Relaxed structures: amorphous Si70Ca30 oxynitride with 34% N

A learned potential made each cell by melting and quenching, and DFT then relaxed it at 0 K.

A cell of the glass, with its volume free (Ca12N20O38Si28), relaxed in r2SCAN+rVV10:
98
Lattice="10.8584 0 0 0 10.8584 0 0 0 10.8584" pbc="T T T"
Si 6.914 10.781 0.01
O 1.793 3.269 0.094
Si 0.151 3.45 0.158
O 10.639 4.975 0.244
Si 0.467 8.924 0.433
O 5.744 6.531 0.783
N 6.294 9.322 0.786
O 7.69 0.964 0.96
O 10.306 2.419 1.246
N 0.511 10.387 1.244
Ca 9.388 6.453 1.329
O 0.896 7.615 1.328
N 4.812 2.248 1.467
Ca 3.169 8.5 1.54
Ca 3.527 4.729 1.71
O 7.576 4.857 1.797
Si 6.596 6.056 2.126
O 2.916 0.402 2.24
Ca 7.005 2.657 2.205
O 7.439 7.46 2.432
Si 6.485 8.867 2.462
Si 1.389 10.756 2.627
Si 3.752 1.75 2.682
O 3.074 6.61 2.82
Si 10.268 2.206 2.905
N 2.873 3.09 3.143
N 4.997 8.438 3.062
O 7.371 10.013 3.222
O 5.462 5.71 3.251
N 0.693 1.222 3.528
O 8.774 1.962 3.455
N 0.089 3.616 3.549
O 9.744 5.972 3.524
O 1.824 9.474 3.552
Si 4.404 6.965 3.728
Ca 0.48 7.705 3.751
O 4.448 1.067 4.025
Si 1.514 2.778 4.003
O 9.956 9.587 4.165
Si 9.923 4.65 4.39
Si 8.435 9.942 4.453
O 6.479 2.273 4.688
Ca 3.862 9.638 4.712
O 8.67 3.774 5.091
Si 8.053 2.193 5.233
N 4.115 7.226 5.339
O 8.459 0.508 5.356
Si 5.209 1.484 5.404
O 7.761 8.84 5.477
O 1.752 2.883 5.605
Ca 0.302 0.071 5.709
O 10.702 4.898 5.817
O 1.503 6.876 5.93
O 9.908 7.329 5.85
O 2.507 0.048 6.158
N 5.322 0.034 6.307
Si 3.072 6.57 6.407
Si 0.103 6.317 6.556
Si 8.579 7.949 6.59
N 4.192 2.245 6.696
Si 2.82 3.322 6.725
O 3.213 4.912 6.672
O 7.708 2.309 6.9
Si 3.816 0.379 7.053
O 10.598 1.833 7.15
O 7.632 6.683 7.065
Ca 7.482 10.754 7.41
Ca 9.364 3.889 7.511
N 9.079 8.948 7.781
N 3.113 7.263 8.008
O 10.762 5.957 8.078
Ca 6.05 3.314 8.167
N 2.022 3.072 8.268
Si 0.634 2.058 8.43
O 5.497 5.767 8.513
N 3.471 10.326 8.492
Si 7.141 6.196 8.554
O 7.737 4.72 8.8
Si 3.3 8.684 8.98
O 0.935 0.618 9.168
Si 4.104 6.373 9.151
Si 8.685 8.793 9.404
O 10.486 2.769 9.579
Si 2.79 3.712 9.691
N 7.373 7.509 9.661
N 7.96 10.319 9.667
Si 2.289 10.738 9.697
O 4.275 2.943 9.755
Ca 0.919 6.553 9.878
N 3.114 5.32 9.999
N 4.492 7.891 9.957
O 5.7 0.81 10.105
N 1.974 9.098 10.129
N 9.95 8.42 10.487
O 3.084 0.875 10.662
Si 6.04 7.887 10.696
Ca 9.712 0.543 10.799
Si 4.502 1.661 10.807

A cell of the glass, with its volume free (Ca12N20O40Si29), relaxed in r2SCAN+rVV10:
101
Lattice="10.9467 0 0 0 10.9467 0 0 0 10.9467" pbc="T T T"
O 7.447 10.937 0.035
O 3.814 2.897 0.168
Ca 4.567 6.653 0.324
Si 9.491 7.107 0.466
Si 0.425 10.878 0.646
N 8.774 8.676 0.722
Si 0.135 2.783 0.776
Ca 7.459 3.931 0.897
Ca 3.457 0.815 0.955
N 1.02 1.411 1.101
O 9.522 2.479 1.422
O 0.782 4.1 1.377
Si 6.669 10.943 1.507
O 5.708 5.303 1.642
Ca 1.905 8.405 1.593
O 5.669 9.642 1.611
N 5.727 1.301 1.825
O 2.831 6.004 1.781
N 0.127 9.83 1.936
Ca 2.92 3.737 2.045
O 9.968 7.16 2.098
Si 9.755 8.841 2.252
O 7.908 10.674 2.544
O 4.374 7.839 2.563
O 3.213 10.168 2.608
Ca 0.279 5.512 2.895
Si 4.624 9.432 2.892
Si 9.271 2.385 3.076
Si 5.647 4.997 3.229
Si 3.35 6.669 3.163
Si 5.952 2.077 3.278
O 5.063 3.445 3.267
N 7.593 2.596 3.444
O 2.492 2.117 3.688
O 9.715 0.94 3.829
N 9.74 3.864 3.765
N 2.021 7.453 3.794
Ca 1.17 0.318 3.934
N 7.08 5.27 3.99
N 9.388 9.092 3.957
Si 8.6 10.634 4.02
N 4.34 5.713 4.147
Si 8.129 4.04 4.298
O 1.636 4.574 4.315
O 5.266 9.685 4.382
O 5.46 1.326 4.636
Si 2.051 3.1 4.886
O 9.364 6.525 5.126
O 7.52 10.8 5.21
Si 9.798 8.053 5.333
Si 1.999 7.563 5.427
Si 5.853 10.904 5.411
O 0.761 2.489 5.661
Si 3.853 5.191 5.704
Ca 10.731 4.685 5.792
N 3.295 3.625 6.019
O 8.303 3.992 5.982
Ca 7.262 6.318 5.954
N 0.422 7.881 5.983
O 2.831 6.38 6.258
O 2.626 8.874 6.294
O 0.549 10.576 6.416
O 9.022 8.851 6.55
O 5.184 5.463 6.691
Si 1.056 9.168 6.934
N 5.409 10.921 7.033
O 6.671 8.105 7.346
Ca 0.372 1.446 7.573
Si 3.078 3.033 7.615
Si 8.445 3.672 7.588
Ca 4.494 7.984 7.641
N 2.823 1.386 7.75
Si 8.133 8.485 7.846
O 8.656 2.125 7.863
O 1.498 3.611 8.044
Si 4.133 0.406 8.055
N 9.798 4.63 8.205
N 7.286 4.798 8.294
Si 5.522 4.982 8.283
N 4.474 3.619 8.532
O 8.828 7.164 8.495
N 1.073 8.717 8.585
Ca 7.05 0.916 8.771
O 3.619 9.895 8.767
Si 0.36 4.287 8.998
O 8.268 9.669 8.992
Si 8.615 5.663 9.097
O 1.047 5.735 9.249
O 5.154 6.269 9.164
O 4.829 1.045 9.487
Si 2.361 9.301 9.592
Si 1.181 7.281 9.654
Si 4.886 2.683 9.948
O 10.923 3.149 10.1
O 6.461 2.877 10.193
N 2.682 7.801 10.303
O 10.105 10.814 10.499
Si 8.71 9.953 10.569
N 8.738 5.756 10.775
O 0.033 7.462 10.789
O 1.832 10.317 10.763

A cell of the glass, with its volume free (Ca12N20O38Si28), relaxed in r2SCAN+rVV10:
98
Lattice="10.7957 0 0 0 10.7957 0 0 0 10.7957" pbc="T T T"
N 8.854 3.132 0.004
Si 10.414 3.775 0.008
Si 7.968 1.746 0.318
Ca 10.746 10.023 0.308
Si 5.885 6.587 0.371
Si 4.825 1.463 0.517
O 0.946 2.777 0.595
N 5.93 4.951 0.648
O 7.499 7.052 0.6
N 4.531 10.544 0.565
Si 2.506 3.444 0.717
Si 0.672 6.657 0.692
N 10.141 7.721 0.682
O 10.644 5.18 0.873
N 6.347 2.208 0.992
N 8.748 0.47 1.113
Ca 6.544 9.265 1.24
O 3.524 2.227 1.27
O 4.928 7.492 1.353
Si 6.474 3.811 1.7
O 2.468 4.436 1.936
O 1.642 7.164 2.052
O 1.156 10.348 2.201
Ca 3.266 9.373 2.273
O 7.988 4.01 2.455
Ca 8.917 6.359 2.522
Ca 4.047 5.748 2.58
Si 8.53 0.195 2.702
Ca 1.812 1.784 2.981
O 7.307 7.993 2.973
O 5.52 4.036 3.057
O 6.905 10.513 3.142
O 9.553 9.836 3.256
Si 0.366 9.942 3.549
O 3.401 0.235 3.745
N 8.299 1.553 3.705
Si 1.33 7.033 3.715
Si 8.561 3.191 3.803
N 0.043 6.059 3.945
O 10.098 3.55 4.126
Si 6.812 0.905 4.283
O 2.887 6.699 4.369
N 1.069 8.638 4.368
O 0.503 0.512 4.48
N 5.421 1.827 4.482
Si 6.928 7.65 4.457
Si 5.81 3.469 4.57
O 7.663 6.198 4.642
O 5.309 7.507 4.742
Si 3.918 1.091 5.008
N 7.457 3.642 5.04
O 2.71 2.279 5.148
Si 10.746 4.827 5.055
O 4.878 4.309 5.542
O 7.624 8.562 5.647
Si 3.939 7.167 5.665
O 7.108 0.335 5.76
Si 7.872 5.1 5.864
N 1.218 4.445 6.049
Si 0.276 0.384 6.111
Si 1.418 8.594 6.107
O 9.474 5.096 6.163
O 9.619 10.446 6.183
N 3.154 8.539 6.255
Si 1.788 2.961 6.367
Si 8.078 9.967 6.368
N 4.195 0.43 6.51
O 0.468 1.895 6.672
N 1.442 10.199 6.818
O 0.685 7.49 6.939
N 4.288 6.294 7.043
Si 5.27 4.923 7.058
Si 3.194 10.043 7.056
N 6.927 5.392 7.174
Ca 5.987 1.134 7.78
O 2.561 2.719 7.81
Ca 6.861 7.592 7.944
N 7.531 9.874 7.91
Ca 0.027 5.771 8.058
N 5.184 3.674 8.208
O 3.66 9.707 8.666
Si 3.808 3.023 8.867
Ca 3.35 7.26 8.919
Ca 0.683 1.694 9.03
O 8.769 6.69 9.138
O 9.903 0.098 9.161
Si 8.374 10.432 9.22
O 0.055 3.907 9.26
Ca 7.279 4.549 9.391
N 4.287 1.526 9.602
O 5.548 6.967 9.632
O 7.445 0.949 9.71
Si 3.501 10.775 9.958
O 3.051 3.897 10.054
O 1.916 0.086 10.188
O 1.588 6.682 10.176
O 8.22 9.138 10.268
Si 8.796 7.581 10.487

A cell of the glass, with its volume free (Ca13N20O39Si28), relaxed in r2SCAN+rVV10:
100
Lattice="10.8817 0 0 0 10.8817 0 0 0 10.8817" pbc="T T T"
N 10.256 2.865 0.04
O 10.291 7.982 0.285
N 7.415 0.78 0.413
Si 3.532 2.39 0.42
O 5.439 5.699 0.747
O 7.716 7.664 0.659
O 2.466 8.179 0.712
Si 8.849 8.789 0.674
O 7.805 4.15 0.754
Si 9.369 3.881 1.025
O 5.154 10.105 0.973
N 5.097 2.076 1.114
O 10.119 5.362 1.104
Ca 3.014 10.676 1.107
Ca 10.205 0.761 1.218
Si 6.016 0.572 1.375
Ca 5.65 7.943 1.435
O 2.371 2.093 1.579
Ca 1.633 4.491 1.684
N 8.991 9.796 1.975
Si 2.192 7.87 2.332
O 9.561 3.244 2.537
Ca 6.079 3.982 2.55
O 1.246 6.685 2.746
O 3.716 7.398 2.695
O 1.997 9.412 2.901
N 6.639 0.35 3.032
O 3.615 4.642 3.004
Si 7.848 10.009 3.192
O 6.931 8.598 3.362
N 3.946 0.344 3.503
N 5.801 6.118 3.472
Si 4.156 6.036 3.556
Ca 3.133 2.534 3.733
O 1.096 3.662 3.758
Si 10.438 3.318 3.918
Si 2.869 10.18 4.122
Si 6.678 7.258 4.241
Si 5.441 0.65 4.308
O 10.24 1.798 4.473
N 5.523 2.362 4.622
O 8.126 6.681 4.655
N 8.619 10.275 4.708
O 9.88 4.629 4.765
O 10.479 8.13 4.92
O 7.345 4.204 5.002
Ca 0.807 6.335 5.047
O 3.436 8.966 4.994
O 1.824 0.104 5.113
O 3.5 6.42 5.079
Si 8.496 5.285 5.346
Si 9.331 0.791 5.401
Si 6.771 2.779 5.628
O 5.798 7.784 5.58
Si 4.166 7.779 5.74
Si 9.563 9.167 5.663
O 5.539 10.816 5.796
N 8.179 1.833 6.099
N 10.35 10.701 6.429
Si 1.109 10.455 6.467
O 1.318 8.775 6.673
O 8.754 5.635 6.885
O 8.775 8.622 6.97
Ca 6.69 9.299 7.163
O 5.021 5.681 7.345
N 6.561 3.128 7.396
O 0.561 5.302 7.388
N 3.873 8.104 7.411
O 3.89 3.281 7.603
Si 8.212 2.466 7.68
Ca 4.609 1.007 7.768
Si 5.226 4.127 7.834
Si 2.446 8.948 7.841
N 2.162 10.685 7.901
Si 9.925 5.204 7.963
N 9.446 3.56 8.216
Si 4.773 6.97 8.376
Ca 2.028 3.956 8.679
Ca 10.171 8.617 8.68
O 0.695 1.938 8.759
O 6.465 10.853 8.775
O 6.161 7.557 8.85
N 8.676 1.37 8.958
O 1.769 8.256 9.146
Si 10.062 2.401 9.342
N 9.661 6.196 9.321
Si 1.746 0.755 9.395
O 5.543 4.455 9.446
N 3.716 6.46 9.661
Si 7.723 0.136 9.799
N 3.224 1.343 9.936
Ca 7.355 6.061 10.13
O 8.694 9.661 10.058
Si 2.342 7.235 10.271
Ca 6.716 2.693 10.385
O 0.883 10.835 10.507
Si 4.419 5.113 10.563
O 1.214 6.112 10.598
N 3.224 4.014 10.823
Si 10.452 6.397 10.766

A cell of the glass, with its volume free (Ca12N20O40Si29), relaxed in r2SCAN+rVV10:
101
Lattice="10.8759 0 0 0 10.8759 0 0 0 10.8759" pbc="T T T"
O 0.706 5.877 0.103
Si 4.88 5.648 0.349
O 4.856 9.838 0.332
O 5.044 7.312 0.44
O 2.108 2.038 0.504
O 3.205 5.516 0.457
N 7.257 0.056 0.607
Si 5.55 0.39 0.788
Si 9.013 3.211 0.782
O 9.407 9.372 0.95
Ca 0.711 0.379 1.068
O 10.27 2.259 1.1
Si 1.813 5.727 1.337
O 5.419 4.648 1.436
Si 7.982 9.849 1.687
Ca 3.714 3.148 1.763
O 6.992 8.657 2.141
N 4.966 0.982 2.223
N 8.351 3.801 2.184
O 1.73 4.382 2.185
O 1.874 7.099 2.157
Ca 3.592 8.472 2.153
N 2.36 10.47 2.816
O 8.198 10.763 3.038
Ca 0.069 3.25 3.111
O 7.728 6.464 3.127
Ca 7.035 2.119 3.159
O 10.696 0.044 3.27
Si 3.819 0.38 3.294
Si 8.588 5.086 3.257
O 10.172 5.383 3.425
O 5.094 7.168 3.449
Si 6.758 7.7 3.496
O 3.42 1.76 4.127
Ca 0.801 6.838 4.086
O 4.539 10.009 4.106
Si 1.203 10.342 4.067
Si 9.329 0.244 4.165
O 9.057 1.753 4.623
O 3.042 5.765 4.666
O 8.225 4.515 4.766
Si 4.565 6.436 4.888
N 6.833 8.6 4.908
N 0.772 8.984 4.96
O 6.308 2.723 5.112
O 1.313 0.679 5.178
N 1.483 3.402 5.191
Si 5.316 9.146 5.244
Si 2.303 1.944 5.346
O 9.233 10.111 5.449
N 5.718 5.43 5.469
Si 6.812 4.198 5.6
Si 2.317 4.743 5.788
N 4.275 7.866 5.934
O 0.966 5.698 6.221
Si 10.493 9.254 6.163
Ca 9.924 3.828 6.351
Ca 7.602 1.603 6.637
O 5.138 10.038 6.653
N 3.043 1.671 6.865
N 10.088 7.73 6.906
O 7.592 3.856 7.042
N 3.388 4.522 7.065
Si 4.048 8.903 7.352
Si 0.487 6.696 7.45
O 10.724 10.259 7.456
O 9.763 1.93 7.628
Ca 5.4 6.216 7.617
Si 3.752 3.016 7.665
Ca 7.064 9.047 7.813
N 2.547 9.649 7.853
Si 2.667 0.466 8.05
O 5.321 2.636 8.064
N 7.49 6.668 8.125
Si 9.049 7.054 8.213
Si 10.522 0.726 8.363
N 1.757 7.203 8.359
N 10.259 5.778 8.491
N 6.947 0.571 8.733
N 4.947 8.332 8.675
O 4.061 0.479 8.91
N 1.27 1.07 8.941
Si 5.449 1.3 9.032
O 3.129 3.036 9.22
Ca 7.337 4.48 9.186
Ca 2.762 5.337 9.173
Si 1.863 8.654 9.151
O 9.071 8.332 9.351
O 0.766 3.729 9.576
N 9.549 0.172 9.748
O 5.146 5.254 9.672
Si 1.755 2.433 9.882
Si 10.681 5.003 9.951
Si 7.967 0.824 10.081
O 0.595 9.245 10.074
Si 9.853 9.426 10.22
Si 4.554 8.51 10.274
O 2.911 8.503 10.428
O 8.059 2.431 10.511
O 5.358 1.662 10.63
O 9.307 4.524 10.637

A cell of the glass, with its volume free (Ca12N20O38Si28), relaxed in r2SCAN+rVV10:
98
Lattice="10.7681 0 0 0 10.7681 0 0 0 10.7681" pbc="T T T"
Si 10.604 1.947 0.178
O 5.038 7.96 0.311
O 3.069 2.361 0.607
O 5.824 3.613 0.603
Ca 5.172 10.339 0.644
O 0.282 3.408 0.827
O 7.712 7.837 0.904
O 2.732 10.639 1.159
Ca 1.541 8.599 1.305
Si 9.737 10.242 1.429
O 10.579 0.936 1.455
Ca 7.585 2.254 1.458
O 2.927 5.275 1.502
Si 6.183 7.573 1.482
O 8.854 4.358 1.878
N 8.17 10.63 1.877
O 6.189 6.076 1.954
O 5.643 1.027 2.062
Si 10.374 3.944 2.303
O 0.322 5.426 2.392
O 10.658 9.44 2.464
Ca 4.807 4.384 2.56
Si 1.925 5.741 2.654
N 6.036 8.8 2.667
Ca 2.296 1.651 2.889
Si 7.413 9.867 3.135
N 1.992 7.324 3.186
Ca 8.048 5.984 3.263
Si 5.773 1.342 3.636
N 10.669 2.919 3.585
N 7.169 2.3 3.788
O 2.425 4.626 3.819
N 4.308 2.158 4.045
O 4.567 7.136 4.068
Si 5.185 8.765 4.232
Ca 10.247 0.21 4.304
O 6.459 4.912 4.418
N 8.464 9.377 4.433
N 6.125 10.502 4.441
Si 3.002 7.545 4.458
O 1.722 0.425 4.942
Si 7.136 3.495 4.928
N 3.589 9.172 4.889
Si 10.296 3.241 5.209
Si 2.264 4.833 5.423
O 6.213 8.22 5.485
Si 7.224 9.546 5.525
N 8.718 4.018 5.576
Si 4.323 2.545 5.662
O 2.75 6.414 5.695
Si 2.907 10.498 5.769
O 10.217 1.842 6.041
N 0.755 4.317 5.986
Ca 5.352 6.051 6.037
O 3.49 3.933 6.06
N 5.928 3.021 6.175
N 3.807 1.108 6.568
O 7.414 9.752 7.136
O 2.3 9.88 7.232
Si 8.625 4.426 7.261
O 7.44 5.635 7.301
Ca 1.007 1.299 7.507
Si 0.687 4.494 7.728
Si 6.249 2.908 7.793
O 4.959 9.793 7.793
Si 4.534 0.588 8.033
O 7.836 3.111 8.007
O 10.219 10.492 8.121
N 9.897 4.813 8.232
O 1.763 5.714 8.158
Si 6.38 9.147 8.32
O 5.906 1.407 8.383
O 0.383 7.988 8.371
O 1.414 3.266 8.459
N 5.846 7.453 8.453
Ca 8.364 0.789 8.622
O 5.345 3.87 8.705
Si 7.329 6.552 8.676
Si 2.713 9.555 8.798
Si 1.505 7.031 9.061
N 3.088 7.9 9.128
N 8.554 7.522 9.151
Si 10.648 9.36 9.155
N 3.516 0.261 9.389
Si 4.578 7.246 9.643
O 1.395 9.674 9.775
N 6.963 9.78 9.761
O 7.107 5.418 9.877
O 4.463 5.67 10.044
O 1.083 1.35 10.081
Si 5.722 4.578 10.142
O 9.156 2.019 10.306
Si 8.177 8.689 10.308
Ca 2.352 4.268 10.386
Ca 9.584 5.615 10.494
O 1.003 6.576 10.522
N 9.706 9.445 10.619
Si 2.582 0.979 10.733
